Relaxed structures from a DFT study of the etch step CH3F(g) → CH3 (on 1 N) + F (on 1 Al) (CH3F breaking its C-F bond) on bare AlN(10-10)

They can include metastable forms, forms that only their symmetry keeps from distorting, and reference structures, such as a clean host or a free molecule. Many lattices were held, and may come from another functional. Learned potentials proposed many of the starting structures, and made any amorphous part.

A slab (48 Al, 1 C, 1 F, 3 H and 48 N atoms), relaxed in r2SCAN+rVV10 with the first 48 atoms held:
101
Lattice="10.556 0 0 -4.6852 8.7729 0 0 0 25" pbc="T T F"
N 8.3 0.931 6.001
N 0.482 2.393 6
N 3.22 3.856 6
N 5.958 5.318 6
N -1.861 6.78 6
N 0.877 8.242 6
Al 1.306 0.851 6.201
Al 4.044 2.313 6.201
Al 6.782 3.775 6.202
Al -1.037 5.237 6.201
Al 1.701 6.699 6.201
Al 4.439 8.161 6.201
Al 6.656 0.716 6.763
N 3.024 0.928 6.84
Al -1.162 2.178 6.763
N 5.762 2.39 6.84
Al 1.576 3.64 6.763
N -2.057 3.853 6.84
Al 4.313 5.102 6.763
N 0.681 5.315 6.84
Al -3.505 6.564 6.763
N 3.419 6.777 6.84
Al -0.767 8.026 6.763
N -4.399 8.239 6.84
N 6.92 0.221 8.64
N -0.898 1.683 8.64
N 1.84 3.146 8.64
N 4.577 4.608 8.64
N -3.241 6.07 8.64
N -0.503 7.532 8.64
Al -0.009 0.019 8.68
Al 2.728 1.482 8.68
Al 5.466 2.944 8.681
Al -2.352 4.406 8.681
Al 0.386 5.868 8.68
Al 3.124 7.33 8.68
Al 5.277 0.003 9.512
N 1.644 0.218 9.535
Al 8.015 1.465 9.512
N 4.381 1.68 9.535
Al 0.197 2.927 9.512
N 7.119 3.143 9.536
Al 2.934 4.389 9.512
N -0.699 4.605 9.535
Al 5.673 5.851 9.512
N 2.039 6.067 9.535
Al -2.146 7.314 9.512
N 4.777 7.529 9.535
Al 1.368 0.733 11.345
N 8.29 0.948 11.319
Al 4.106 2.195 11.344
N 0.472 2.412 11.32
Al 6.842 3.661 11.346
N 3.212 3.874 11.319
Al -0.976 5.123 11.345
N 5.951 5.339 11.324
Al 1.761 6.586 11.346
N -1.87 6.797 11.318
Al 4.502 8.044 11.344
N 0.863 8.26 11.324
Al 6.636 0.75 12.168
N 3.012 0.953 12.213
Al -1.183 2.214 12.168
N 5.748 2.414 12.221
Al 1.557 3.678 12.168
N -2.071 3.877 12.217
Al 4.296 5.138 12.169
N 0.668 5.34 12.217
Al -3.514 6.603 12.186
N 3.407 6.802 12.219
Al -0.795 8.055 12.185
N -4.413 8.262 12.213
N 6.934 0.201 14.007
N 9.667 1.658 14.002
N 1.857 3.125 14.002
N 4.588 4.585 14.009
N -3.222 6.058 14.016
N -0.504 7.51 14.014
Al 2.739 1.443 14.082
Al 5.479 2.911 14.097
Al -2.336 4.381 14.093
Al 0.397 5.842 14.093
Al 3.144 7.302 14.095
Al -4.668 8.761 14.082
Al 5.211 0.119 14.626
Al 7.949 1.592 14.633
Al 0.137 3.042 14.629
Al 2.866 4.516 14.633
Al 5.614 5.972 14.63
Al -2.201 7.417 14.76
N 1.646 0.216 14.854
N 4.385 1.66 14.869
N 7.124 3.132 14.862
N -0.686 4.582 14.854
N 2.044 6.059 14.862
N 4.791 7.516 14.866
F -1.944 6.969 16.616
H 2.885 0.076 17.422
H -3.409 8.066 17.535
C -2.337 7.929 17.641
H -2.039 7.453 18.571

A slab (48 Al, 1 C, 1 F, 3 H and 48 N atoms), relaxed in r2SCAN+rVV10 with the first 48 atoms held:
101
Lattice="10.556 0 0 -4.6852 8.7729 0 0 0 25" pbc="T T F"
N 8.3 0.931 6.001
N 0.482 2.393 6
N 3.22 3.856 6
N 5.958 5.318 6
N -1.861 6.78 6
N 0.877 8.242 6
Al 1.306 0.851 6.201
Al 4.044 2.313 6.201
Al 6.782 3.775 6.202
Al -1.037 5.237 6.201
Al 1.701 6.699 6.201
Al 4.439 8.161 6.201
Al 6.656 0.716 6.763
N 3.024 0.928 6.84
Al -1.162 2.178 6.763
N 5.762 2.39 6.84
Al 1.576 3.64 6.763
N -2.057 3.853 6.84
Al 4.313 5.102 6.763
N 0.681 5.315 6.84
Al -3.505 6.564 6.763
N 3.419 6.777 6.84
Al -0.767 8.026 6.763
N -4.399 8.239 6.84
N 6.92 0.221 8.64
N -0.898 1.683 8.64
N 1.84 3.146 8.64
N 4.577 4.608 8.64
N -3.241 6.07 8.64
N -0.503 7.532 8.64
Al -0.009 0.019 8.68
Al 2.728 1.482 8.68
Al 5.466 2.944 8.681
Al -2.352 4.406 8.681
Al 0.386 5.868 8.68
Al 3.124 7.33 8.68
Al 5.277 0.003 9.512
N 1.644 0.218 9.535
Al 8.015 1.465 9.512
N 4.381 1.68 9.535
Al 0.197 2.927 9.512
N 7.119 3.143 9.536
Al 2.934 4.389 9.512
N -0.699 4.605 9.535
Al 5.673 5.851 9.512
N 2.039 6.067 9.535
Al -2.146 7.314 9.512
N 4.777 7.529 9.535
Al 1.365 0.739 11.33
N 8.292 0.947 11.323
Al 4.106 2.193 11.341
N 0.471 2.413 11.321
Al 6.838 3.662 11.345
N 3.21 3.871 11.324
Al -0.977 5.124 11.343
N 5.949 5.343 11.326
Al 1.763 6.59 11.345
N -1.869 6.795 11.312
Al 4.503 8.042 11.341
N 0.86 8.262 11.325
Al 6.634 0.748 12.178
N 3.001 0.938 12.211
Al -1.187 2.222 12.171
N 5.743 2.413 12.218
Al 1.55 3.686 12.171
N 8.479 3.881 12.21
Al 4.298 5.138 12.178
N 0.668 5.348 12.21
Al -3.5 6.592 12.199
N 3.41 6.805 12.219
Al -0.793 8.036 12.199
N -4.395 8.263 12.213
N 6.932 0.199 14.02
Al 2.784 1.467 14.021
N -0.88 1.649 14.003
N 1.857 3.112 14.002
N 4.589 4.585 14.019
N -3.222 6.083 14.016
N -0.524 7.523 14.017
Al 5.843 8.737 14.024
Al 5.481 2.909 14.097
Al -2.344 4.394 14.09
Al 0.39 5.853 14.091
Al 3.143 7.298 14.099
Al 7.952 1.591 14.644
Al 0.132 3.047 14.647
Al 2.865 4.51 14.645
Al 5.208 0.103 14.658
Al 5.628 5.963 14.659
N 7.126 3.132 14.845
N -0.688 4.583 14.815
N 2.043 6.052 14.846
N 1.635 0.238 14.896
N 4.383 1.655 14.859
Al -2.144 7.311 14.945
N 4.796 7.512 14.861
C 1.378 0.744 16.265
H 0.803 1.71 16.271
F -1.981 7.002 16.578
H 2.3 0.964 16.81
H 0.769 0.058 16.859

A slab (48 Al, 1 C, 1 F, 3 H and 48 N atoms), relaxed in r2SCAN+rVV10 with the first 48 atoms held:
101
Lattice="10.556 0 0 -4.6852 8.7729 0 0 0 25" pbc="T T F"
N 8.3 0.931 6.001
N 0.482 2.393 6
N 3.22 3.856 6
N 5.958 5.318 6
N -1.861 6.78 6
N 0.877 8.242 6
Al 1.306 0.851 6.201
Al 4.044 2.313 6.201
Al 6.782 3.775 6.202
Al -1.037 5.237 6.201
Al 1.701 6.699 6.201
Al 4.439 8.161 6.201
Al 6.656 0.716 6.763
N 3.024 0.928 6.84
Al -1.162 2.178 6.763
N 5.762 2.39 6.84
Al 1.576 3.64 6.763
N -2.057 3.853 6.84
Al 4.313 5.102 6.763
N 0.681 5.315 6.84
Al -3.505 6.564 6.763
N 3.419 6.777 6.84
Al -0.767 8.026 6.763
N -4.399 8.239 6.84
N 6.92 0.221 8.64
N -0.898 1.683 8.64
N 1.84 3.146 8.64
N 4.577 4.608 8.64
N -3.241 6.07 8.64
N -0.503 7.532 8.64
Al -0.009 0.019 8.68
Al 2.728 1.482 8.68
Al 5.466 2.944 8.681
Al -2.352 4.406 8.681
Al 0.386 5.868 8.68
Al 3.124 7.33 8.68
Al 5.277 0.003 9.512
N 1.644 0.218 9.535
Al 8.015 1.465 9.512
N 4.381 1.68 9.535
Al 0.197 2.927 9.512
N 7.119 3.143 9.536
Al 2.934 4.389 9.512
N -0.699 4.605 9.535
Al 5.673 5.851 9.512
N 2.039 6.067 9.535
Al -2.146 7.314 9.512
N 4.777 7.529 9.535
Al 1.369 0.732 11.345
N 8.288 0.947 11.318
Al 4.108 2.195 11.344
N 0.473 2.411 11.32
Al 6.843 3.664 11.346
N 3.214 3.875 11.319
Al -0.978 5.124 11.342
N 5.953 5.341 11.326
Al 1.76 6.587 11.343
N -1.87 6.797 11.32
Al 4.501 8.042 11.344
N 0.859 8.259 11.327
Al 6.635 0.75 12.168
N 3.013 0.953 12.211
Al 9.372 2.212 12.165
N 5.751 2.416 12.218
Al 1.56 3.676 12.165
N -2.069 3.878 12.218
Al 4.298 5.139 12.17
N 0.668 5.339 12.214
Al -3.512 6.605 12.194
N 3.402 6.799 12.219
Al -0.799 8.054 12.194
N 6.141 8.262 12.21
N 6.931 0.198 14.006
N 9.663 1.655 13.995
N 1.861 3.128 13.996
N 4.592 4.589 14.01
N -3.217 6.061 14.026
N -0.507 7.504 14.032
Al 2.741 1.444 14.082
Al 5.484 2.915 14.094
Al -2.335 4.381 14.092
Al 0.401 5.837 14.077
Al 3.139 7.299 14.094
Al -4.671 8.759 14.081
Al 5.207 0.125 14.624
Al 7.949 1.586 14.633
Al 0.145 3.023 14.621
Al 2.871 4.513 14.634
Al 5.616 5.978 14.637
N 1.64 0.224 14.843
Al -2.208 7.428 14.794
N 4.387 1.668 14.856
N 7.13 3.131 14.864
N -0.676 4.569 14.858
N 2.039 6.053 14.87
N 4.783 7.517 14.856
F -1.992 6.927 16.632
H -0.589 5.463 16.829
C -0.891 6.344 17.4
H -0.122 7.112 17.445
H -1.327 6.135 18.372

A slab (48 Al, 1 C, 1 F, 3 H and 48 N atoms), relaxed in r2SCAN+rVV10 with the first 48 atoms held:
101
Lattice="10.556 0 0 -4.6852 8.7729 0 0 0 25" pbc="T T F"
N 8.3 0.931 6.001
N 0.482 2.393 6
N 3.22 3.856 6
N 5.958 5.318 6
N -1.861 6.78 6
N 0.877 8.242 6
Al 1.306 0.851 6.201
Al 4.044 2.313 6.201
Al 6.782 3.775 6.202
Al -1.037 5.237 6.201
Al 1.701 6.699 6.201
Al 4.439 8.161 6.201
Al 6.656 0.716 6.763
N 3.024 0.928 6.84
Al -1.162 2.178 6.763
N 5.762 2.39 6.84
Al 1.576 3.64 6.763
N -2.057 3.853 6.84
Al 4.313 5.102 6.763
N 0.681 5.315 6.84
Al -3.505 6.564 6.763
N 3.419 6.777 6.84
Al -0.767 8.026 6.763
N -4.399 8.239 6.84
N 6.92 0.221 8.64
N -0.898 1.683 8.64
N 1.84 3.146 8.64
N 4.577 4.608 8.64
N -3.241 6.07 8.64
N -0.503 7.532 8.64
Al -0.009 0.019 8.68
Al 2.728 1.482 8.68
Al 5.466 2.944 8.681
Al -2.352 4.406 8.681
Al 0.386 5.868 8.68
Al 3.124 7.33 8.68
Al 5.277 0.003 9.512
N 1.644 0.218 9.535
Al 8.015 1.465 9.512
N 4.381 1.68 9.535
Al 0.197 2.927 9.512
N 7.119 3.143 9.536
Al 2.934 4.389 9.512
N -0.699 4.605 9.535
Al 5.673 5.851 9.512
N 2.039 6.067 9.535
Al -2.146 7.314 9.512
N 4.777 7.529 9.535
Al 1.369 0.732 11.345
N 8.288 0.946 11.319
Al 4.108 2.195 11.345
N 0.473 2.411 11.32
Al 6.842 3.663 11.344
N 3.214 3.874 11.319
Al -0.976 5.124 11.342
N 5.953 5.342 11.326
Al 1.76 6.587 11.343
N -1.87 6.797 11.32
Al 4.501 8.042 11.345
N 0.86 8.26 11.325
Al 6.634 0.75 12.169
N 3.013 0.954 12.211
Al 9.373 2.211 12.165
N 5.752 2.417 12.22
Al 1.559 3.676 12.165
N -2.069 3.877 12.215
Al 4.297 5.139 12.169
N 0.668 5.339 12.214
Al -3.512 6.606 12.193
N 3.402 6.8 12.22
Al -0.798 8.056 12.192
N 6.141 8.262 12.211
N 6.929 0.2 14.009
N 9.663 1.657 13.997
N 1.859 3.127 13.997
N 4.591 4.589 14.009
N -3.218 6.058 14.026
N -0.505 7.507 14.026
Al 2.741 1.443 14.083
Al 5.484 2.916 14.096
Al -2.334 4.379 14.082
Al 0.399 5.839 14.081
Al 3.137 7.3 14.096
Al -4.669 8.76 14.083
Al 5.205 0.124 14.632
Al 7.949 1.587 14.634
Al 0.142 3.031 14.621
Al 2.871 4.512 14.634
Al 5.614 5.979 14.633
N 1.644 0.219 14.843
Al -2.203 7.424 14.788
N 4.387 1.67 14.857
N 7.132 3.134 14.87
N -0.682 4.574 14.853
N 2.04 6.052 14.871
N 4.783 7.518 14.857
F -1.964 6.98 16.643
H -1.879 5.014 17.218
H -0.317 5.886 17.186
C -1.365 5.937 17.469
H -1.537 6.284 18.485

A slab (48 Al, 1 C, 1 F, 3 H and 48 N atoms), relaxed in r2SCAN+rVV10 with the first 48 atoms held:
101
Lattice="10.556 0 0 -4.6852 8.7729 0 0 0 25" pbc="T T F"
N 8.3 0.931 6.001
N 0.482 2.393 6
N 3.22 3.856 6
N 5.958 5.318 6
N -1.861 6.78 6
N 0.877 8.242 6
Al 1.306 0.851 6.201
Al 4.044 2.313 6.201
Al 6.782 3.775 6.202
Al -1.037 5.237 6.201
Al 1.701 6.699 6.201
Al 4.439 8.161 6.201
Al 6.656 0.716 6.763
N 3.024 0.928 6.84
Al -1.162 2.178 6.763
N 5.762 2.39 6.84
Al 1.576 3.64 6.763
N -2.057 3.853 6.84
Al 4.313 5.102 6.763
N 0.681 5.315 6.84
Al -3.505 6.564 6.763
N 3.419 6.777 6.84
Al -0.767 8.026 6.763
N -4.399 8.239 6.84
N 6.92 0.221 8.64
N -0.898 1.683 8.64
N 1.84 3.146 8.64
N 4.577 4.608 8.64
N -3.241 6.07 8.64
N -0.503 7.532 8.64
Al -0.009 0.019 8.68
Al 2.728 1.482 8.68
Al 5.466 2.944 8.681
Al -2.352 4.406 8.681
Al 0.386 5.868 8.68
Al 3.124 7.33 8.68
Al 5.277 0.003 9.512
N 1.644 0.218 9.535
Al 8.015 1.465 9.512
N 4.381 1.68 9.535
Al 0.197 2.927 9.512
N 7.119 3.143 9.536
Al 2.934 4.389 9.512
N -0.699 4.605 9.535
Al 5.673 5.851 9.512
N 2.039 6.067 9.535
Al -2.146 7.314 9.512
N 4.777 7.529 9.535
Al 1.368 0.734 11.344
N 8.29 0.948 11.319
Al 4.106 2.195 11.344
N 0.473 2.412 11.32
Al 6.842 3.662 11.346
N 3.212 3.874 11.32
Al -0.976 5.123 11.345
N 5.951 5.339 11.324
Al 1.761 6.586 11.345
N -1.87 6.796 11.318
Al 4.503 8.044 11.344
N 0.862 8.26 11.323
Al 6.636 0.751 12.167
N 3.012 0.953 12.213
Al -1.182 2.214 12.168
N 5.748 2.415 12.22
Al 1.557 3.678 12.168
N -2.071 3.877 12.217
Al 4.297 5.138 12.169
N 0.668 5.34 12.217
Al -3.514 6.603 12.187
N 3.406 6.801 12.218
Al -0.795 8.055 12.185
N -4.412 8.263 12.214
N 6.934 0.2 14.005
N 9.668 1.658 14.003
N 1.857 3.125 14.003
N 4.588 4.586 14.01
N -3.222 6.057 14.017
N -0.504 7.51 14.013
Al 2.741 1.443 14.081
Al 5.48 2.912 14.097
Al -2.336 4.38 14.093
Al 0.397 5.842 14.092
Al 3.143 7.301 14.093
Al -4.668 8.761 14.084
Al 5.211 0.119 14.623
Al 7.95 1.59 14.633
Al 0.136 3.044 14.628
Al 2.867 4.516 14.634
Al 5.613 5.974 14.632
Al -2.199 7.412 14.763
N 1.648 0.214 14.857
N 4.385 1.66 14.867
N 7.125 3.13 14.862
N -0.686 4.583 14.854
N 2.044 6.059 14.862
N 4.789 7.517 14.862
F -1.933 6.951 16.616
H 2.08 0.025 17.146
C -2.118 7.963 17.652
H -1.118 8.193 18.009
H -2.732 7.479 18.406
